Relaxed surfaces of NbC4Hf3 (P63/mmc)

Miller indices refer to the conventional cell with roughly a = 3.2 Å, c = 21.2 Å. A slab's termination, or an adsorbate's site, needn't be the most stable one. Unless it was free, the lattice is the bulk crystal's, which may come from another functional.

A (10-10) slab (32 C, 24 Hf and 8 Nb atoms), relaxed in r2SCAN with the first 40 atoms held:
64
Lattice="3.2456 0 0 0 21.3018 0 0 0 30.9275" pbc="T T F"
C 1.623 1.258 12.185
C 1.623 9.393 12.185
Hf 1.623 13.303 12.185
Hf 1.623 18.65 12.185
Hf 0 2.652 13.121
Hf 0 7.999 13.121
C 0 11.909 13.121
Hf 0 15.976 13.121
C 0 20.043 13.121
Nb 1.623 0 14.058
C 1.623 3.938 14.058
C 1.623 6.713 14.058
Nb 1.623 10.651 14.058
C 1.623 14.589 14.058
C 1.623 17.363 14.058
C 0 1.258 14.995
Hf 0 5.325 14.995
C 0 9.393 14.995
Hf 0 13.303 14.995
Hf 0 18.65 14.995
Hf 1.623 2.652 15.932
Hf 1.623 7.999 15.932
C 1.623 11.909 15.932
Hf 1.623 15.976 15.932
C 1.623 20.043 15.932
Nb 0 0 16.869
C 0 3.938 16.869
C 0 6.713 16.869
Nb 0 10.651 16.869
C 0 14.589 16.869
C 0 17.363 16.869
C 1.623 1.258 17.806
Hf 1.623 5.325 17.806
C 1.623 9.393 17.806
Hf 1.623 13.303 17.806
Hf 1.623 18.65 17.806
Hf 0 2.652 18.743
Hf 0 7.999 18.743
C 0 11.909 18.743
C 0 20.043 18.743
Hf 0 15.976 7.721
C 1.623 14.549 8.394
C 1.623 17.404 8.394
Hf 0 13.302 9.438
Hf 0 18.651 9.438
C 1.623 11.877 10.336
Hf 1.623 15.976 10.35
C 1.623 20.076 10.336
C 0 14.552 11.235
C 0 17.4 11.235
Nb 0 10.743 11.391
Nb 0 21.21 11.391
Nb 1.623 0.092 19.536
Nb 1.623 10.559 19.536
C 1.623 3.901 19.692
C 1.623 6.75 19.692
C 0 1.226 20.591
Hf 0 5.325 20.578
C 0 9.425 20.591
Hf 1.623 2.651 21.489
Hf 1.623 8 21.489
C 0 3.898 22.533
C 0 6.753 22.533
Hf 1.623 5.325 23.207

A (10-10) slab with Hf4 beyond the crystal's formula (32 C, 28 Hf and 8 Nb atoms), relaxed in r2SCAN:
68
Lattice="3.2456 0 0 0 21.3018 0 0 0 27.1798" pbc="T T F"
Hf 1.623 13.217 7.656
Hf 1.623 18.736 7.656
C 0 11.945 8.452
Hf 0 15.976 8.459
C 0 20.007 8.452
Hf 0 2.554 8.595
Hf 0 8.097 8.595
C 1.623 3.808 9.278
C 1.623 6.842 9.278
C 1.623 14.577 9.312
C 1.623 17.375 9.312
Nb 1.623 10.778 9.515
Nb 1.623 21.175 9.515
Hf 0 5.325 10.156
C 0 1.253 10.303
C 0 9.398 10.303
Hf 0 13.373 10.373
Hf 0 18.58 10.373
C 1.623 11.926 11.248
Hf 1.623 15.976 11.244
C 1.623 20.026 11.248
Hf 1.623 2.627 11.275
Hf 1.623 8.024 11.275
C 0 3.953 12.127
C 0 6.698 12.127
Nb 0 0 12.23
Nb 0 10.651 12.23
C 0 14.606 12.225
C 0 17.347 12.225
C 1.623 1.276 13.106
Hf 1.623 5.325 13.068
C 1.623 9.375 13.106
Hf 1.623 13.323 13.14
Hf 1.623 18.63 13.14
Hf 0 2.672 14.039
Hf 0 7.979 14.039
C 0 11.926 14.074
Hf 0 15.976 14.112
C 0 20.026 14.074
Nb 1.623 0 14.95
C 1.623 3.955 14.954
C 1.623 6.696 14.954
Nb 1.623 10.651 14.95
C 1.623 14.604 15.053
C 1.623 17.348 15.053
C 0 1.275 15.932
Hf 0 5.325 15.936
C 0 9.375 15.932
Hf 0 13.278 15.905
Hf 0 18.675 15.905
Hf 1.623 2.722 16.807
Hf 1.623 7.929 16.807
C 1.623 11.904 16.877
C 1.623 20.049 16.877
Hf 1.623 15.976 17.024
Nb 0 0.127 17.664
Nb 0 10.524 17.664
C 0 3.926 17.867
C 0 6.724 17.867
C 0 14.459 17.902
C 0 17.493 17.902
Hf 1.623 13.205 18.585
Hf 1.623 18.748 18.585
C 1.623 1.295 18.728
Hf 1.623 5.325 18.721
C 1.623 9.356 18.728
Hf 0 2.566 19.524
Hf 0 8.085 19.524

A (10-10) slab with HfNb3 beyond the crystal's formula (28 C, 22 Hf and 10 Nb atoms), relaxed in r2SCAN:
60
Lattice="3.2456 0 0 0 21.3018 0 0 0 26.2429" pbc="T T F"
Nb 0 0.019 7.79
Nb 0 10.632 7.79
C 1.623 1.177 8.412
C 1.623 9.473 8.412
Hf 1.623 13.267 8.546
Hf 1.623 18.686 8.546
C 0 11.984 9.384
Hf 0 15.976 9.421
C 0 19.968 9.384
Hf 0 2.569 9.487
Hf 0 8.082 9.487
C 1.623 3.865 10.223
C 1.623 6.786 10.223
C 1.623 14.587 10.27
C 1.623 17.366 10.27
Nb 1.623 10.692 10.411
Nb 1.623 21.261 10.411
Hf 0 5.325 11.066
C 0 1.272 11.26
C 0 9.378 11.26
Hf 0 13.331 11.28
Hf 0 18.622 11.28
Hf 1.623 2.67 12.2
Hf 1.623 7.981 12.2
C 1.623 11.939 12.208
Hf 1.623 15.976 12.216
C 1.623 20.014 12.208
Nb 0 0 13.121
C 0 3.966 13.064
C 0 6.685 13.064
Nb 0 10.651 13.121
C 0 14.617 13.179
C 0 17.336 13.179
C 1.623 1.288 14.035
Hf 1.623 5.325 14.027
C 1.623 9.363 14.035
Hf 1.623 13.321 14.043
Hf 1.623 18.632 14.043
Hf 0 2.68 14.963
Hf 0 7.971 14.963
C 0 11.923 14.983
C 0 20.029 14.983
Hf 0 15.976 15.177
Nb 1.623 0.041 15.832
Nb 1.623 10.61 15.832
C 1.623 3.936 15.973
C 1.623 6.715 15.973
C 1.623 14.516 16.02
C 1.623 17.437 16.02
Hf 0 5.325 16.822
Hf 0 13.22 16.756
Hf 0 18.732 16.756
C 0 1.334 16.859
C 0 9.317 16.859
Hf 1.623 2.616 17.697
Hf 1.623 8.035 17.697
C 1.623 11.828 17.831
C 1.623 20.124 17.831
Nb 0 10.67 18.453
Nb 0 21.283 18.453
